Relaxed surfaces of Zr2TaC3 (I4/mmm)

Miller indices refer to the conventional cell with roughly a = 3.3 Å, c = 13.9 Å. A slab's termination, or an adsorbate's site, needn't be the most stable one. Unless it was free, the lattice is the bulk crystal's, which may come from another functional.

A (001) slab (6 C, 2 Ta and 4 Zr atoms), relaxed in r2SCAN:
12
Lattice="3.2709 0 0 0 3.2709 0 0 0 26.4967" pbc="T T F"
Zr 0 0 7.591
C 1.635 1.635 7.582
C 0 0 9.776
Ta 1.635 1.635 9.83
C 1.635 1.635 12.017
Zr 0 0 12.09
Zr 1.635 1.635 14.406
C 0 0 14.48
Ta 0 0 16.666
C 1.635 1.635 16.721
C 0 0 18.914
Zr 1.635 1.635 18.906

A (001) slab with F added as an adsorbate (24 C, 1 F, 8 Ta and 16 Zr atoms), relaxed in r2SCAN with the first 24 atoms held:
49
Lattice="6.5418 0 0 0 6.5418 0 0 0 26.4967" pbc="T T F"
Zr 0 0 6.341
Zr 3.271 0 6.341
C 1.635 1.635 6.332
C 4.906 1.635 6.332
Zr 0 3.271 6.341
Zr 3.271 3.271 6.341
C 1.635 4.906 6.332
C 4.906 4.906 6.332
C 0 0 8.526
C 3.271 0 8.526
C 0 3.271 8.526
C 3.271 3.271 8.526
Ta 1.635 1.635 8.58
Ta 4.906 1.635 8.58
Ta 1.635 4.906 8.58
Ta 4.906 4.906 8.58
Zr 0 0 10.84
Zr 3.271 0 10.84
C 1.635 1.635 10.767
C 4.906 1.635 10.767
Zr 0 3.271 10.84
Zr 3.271 3.271 10.84
C 1.635 4.906 10.767
C 4.906 4.906 10.767
Zr 1.635 1.635 13.131
C 0 0 13.231
C 3.271 0 13.231
Zr 4.906 1.636 13.159
C 0 3.271 13.231
C 3.271 3.271 13.231
Zr 1.636 4.906 13.159
Zr 4.906 4.906 13.178
Ta 0.032 0.032 15.445
Ta 3.239 0.032 15.445
Ta 0.032 3.239 15.445
Ta 3.238 3.238 15.445
C 1.636 1.636 15.465
C 4.907 1.636 15.481
C 1.636 4.907 15.481
C 4.906 4.906 15.467
C 3.28 3.28 17.638
C 6.533 3.28 17.638
Zr 4.906 4.906 17.643
C 3.28 6.533 17.638
C 6.533 6.533 17.638
Zr 4.907 1.636 17.672
Zr 1.636 4.907 17.672
Zr 1.635 1.635 17.967
F 1.636 1.636 19.919

A (001) slab with F added as an adsorbate (24 C, 1 F, 8 Ta and 16 Zr atoms), relaxed in r2SCAN with the first 24 atoms held:
49
Lattice="6.5418 0 0 0 6.5418 0 0 0 26.4967" pbc="T T F"
Zr 0 0 6.341
Zr 3.271 0 6.341
C 1.635 1.635 6.332
C 4.906 1.635 6.332
Zr 0 3.271 6.341
Zr 3.271 3.271 6.341
C 1.635 4.906 6.332
C 4.906 4.906 6.332
C 0 0 8.526
C 3.271 0 8.526
C 0 3.271 8.526
C 3.271 3.271 8.526
Ta 1.635 1.635 8.58
Ta 4.906 1.635 8.58
Ta 1.635 4.906 8.58
Ta 4.906 4.906 8.58
Zr 0 0 10.84
Zr 3.271 0 10.84
C 1.635 1.635 10.767
C 4.906 1.635 10.767
Zr 0 3.271 10.84
Zr 3.271 3.271 10.84
C 1.635 4.906 10.767
C 4.906 4.906 10.767
Zr 1.636 1.635 13.144
Zr 4.905 1.635 13.144
C 0 0 13.218
C 3.271 0.003 13.242
C 0 3.271 13.218
C 3.271 3.267 13.242
Zr 1.633 4.906 13.169
Zr 4.908 4.906 13.169
Ta 0 0.044 15.445
Ta 3.271 0.044 15.443
Ta 0 3.227 15.445
Ta 3.271 3.227 15.443
C 1.635 1.635 15.509
C 4.907 1.635 15.509
C 1.657 4.906 15.458
C 4.885 4.906 15.458
C 0 3.371 17.544
C 0 6.442 17.544
Zr 1.633 4.906 17.625
Zr 4.909 4.906 17.625
C 3.271 0.039 17.685
C 3.271 3.232 17.685
Zr 1.582 1.635 17.826
Zr 4.959 1.635 17.826
F 0 1.635 19.436

A (110) slab (12 C, 4 Ta and 8 Zr atoms), relaxed in r2SCAN:
24
Lattice="4.6258 0 0 -2.3129 6.9181 0 0 0 21.9386" pbc="T T F"
C 0 2.205 7.456
Zr 2.313 2.262 7.537
Zr 0 4.656 7.537
C 2.313 4.713 7.456
C 2.313 0 7.594
Ta 0 0 7.737
C 0 0 9.81
Zr 0 2.322 9.83
C 2.313 2.254 9.774
Zr 2.313 4.596 9.83
C 0 4.664 9.774
Ta 2.313 0 9.866
Ta 0 0 12.073
C 2.313 0 12.129
Zr 2.313 2.322 12.109
Zr 0 4.596 12.109
C 0 2.254 12.165
C 2.313 4.664 12.165
Ta 2.313 0 14.202
C 0 0 14.345
Zr 0 2.262 14.401
Zr 2.313 4.656 14.401
C 2.313 2.205 14.483
C 0 4.713 14.483

A (110) slab with F added as an adsorbate (24 C, 1 F, 8 Ta and 16 Zr atoms), relaxed in r2SCAN with the first 24 atoms held:
49
Lattice="2.3129 6.9181 0 -9.2515 0 0 0 0 21.9386" pbc="T T F"
C -4.626 2.205 6.206
C 0 2.205 6.206
C -6.939 4.713 6.206
C -2.313 4.713 6.206
C -6.939 0 6.344
C -2.313 0 6.344
Zr -6.939 2.262 6.287
Zr -2.313 2.262 6.287
Zr -4.626 4.656 6.287
Zr 0 4.656 6.287
Ta -4.626 0 6.487
Ta 0 0 6.487
C -6.939 2.254 8.524
C -2.313 2.254 8.524
C -4.626 4.664 8.524
C 0 4.664 8.524
Ta -6.939 0 8.616
C -4.626 0 8.56
Ta -2.313 0 8.616
C 0 0 8.56
Zr -4.626 2.322 8.58
Zr 0 2.322 8.58
Zr -6.939 4.596 8.58
Zr -2.313 4.596 8.58
Ta -6.935 6.886 10.832
Ta -2.318 6.912 10.823
C -6.941 0 10.868
Zr -6.942 2.339 10.877
C -4.63 2.257 10.921
Zr -2.309 2.32 10.857
C 0.003 2.263 10.92
Zr -4.654 4.594 10.879
Zr 0.026 4.598 10.876
C -6.938 4.675 10.869
C -2.314 4.67 10.904
C 0.001 6.916 10.87
Ta -6.941 0.002 12.949
Ta 0.003 6.913 12.948
C -2.311 6.916 13.076
C 2.309 6.913 13.083
C -6.94 2.166 13.21
C -2.313 2.191 13.209
Zr -4.622 2.256 13.153
Zr -0.005 2.252 13.151
C -4.605 4.716 13.21
Zr -2.314 4.662 13.15
C -0.02 4.719 13.209
Zr -6.939 4.661 13.482
F -6.939 4.577 15.42

A (110) slab with F added as an adsorbate (24 C, 1 F, 8 Ta and 16 Zr atoms), relaxed in r2SCAN with the first 24 atoms held:
49
Lattice="2.3129 6.9181 0 -9.2515 0 0 0 0 21.9386" pbc="T T F"
C -4.626 2.205 6.206
C 0 2.205 6.206
C -6.939 4.713 6.206
C -2.313 4.713 6.206
C -6.939 0 6.344
C -2.313 0 6.344
Zr -6.939 2.262 6.287
Zr -2.313 2.262 6.287
Zr -4.626 4.656 6.287
Zr 0 4.656 6.287
Ta -4.626 0 6.487
Ta 0 0 6.487
C -6.939 2.254 8.524
C -2.313 2.254 8.524
C -4.626 4.664 8.524
C 0 4.664 8.524
Ta -6.939 0 8.616
C -4.626 0 8.56
Ta -2.313 0 8.616
C 0 0 8.56
Zr -4.626 2.322 8.58
Zr 0 2.322 8.58
Zr -6.939 4.596 8.58
Zr -2.313 4.596 8.58
Ta -9.199 0 10.831
Ta -4.679 -0.001 10.831
C -6.938 0 10.885
C -2.313 0 10.87
C -4.629 2.248 10.91
Zr -6.937 2.299 10.878
Zr -2.314 2.317 10.853
C 0.003 2.251 10.913
Zr -4.627 4.619 10.878
Zr 0.002 4.601 10.853
C -6.935 4.67 10.91
C -2.316 4.667 10.913
Ta -2.313 0 12.935
C -0.012 0.001 13.097
C -2.299 6.917 13.096
Ta -6.939 0 13.214
C -2.312 2.205 13.211
C -6.94 2.252 13.201
Zr -4.621 2.276 13.151
Zr -0.005 2.267 13.15
Zr -6.944 4.642 13.151
C -4.624 4.665 13.201
Zr -2.308 4.651 13.15
C -0.001 4.713 13.211
F -4.624 6.916 15.133

A (110) slab (15 C, 5 Ta and 10 Zr atoms), relaxed in r2SCAN:
30
Lattice="4.6258 0 0 -2.3129 6.9181 0 0 0 24.2515" pbc="T T F"
C 0 2.204 7.462
Zr 2.313 2.263 7.547
Zr 0 4.655 7.547
C 2.313 4.714 7.462
C 2.313 0 7.622
Ta 0 0 7.75
C 0 0 9.819
Zr 0 2.321 9.843
C 2.313 2.251 9.769
Zr 2.313 4.597 9.843
C 0 4.667 9.769
Ta 2.313 0 9.885
Ta 0 0 12.126
C 2.313 0 12.126
C 0 2.246 12.126
Zr 2.313 2.304 12.126
Zr 0 4.614 12.126
C 2.313 4.672 12.126
C 0 0 14.433
Ta 2.313 0 14.367
Zr 0 2.321 14.408
Zr 2.313 4.597 14.408
C 2.313 2.251 14.483
C 0 4.667 14.483
Ta 0 0 16.502
C 2.313 0 16.63
Zr 2.313 2.263 16.705
Zr 0 4.655 16.705
C 0 2.204 16.79
C 2.313 4.714 16.79
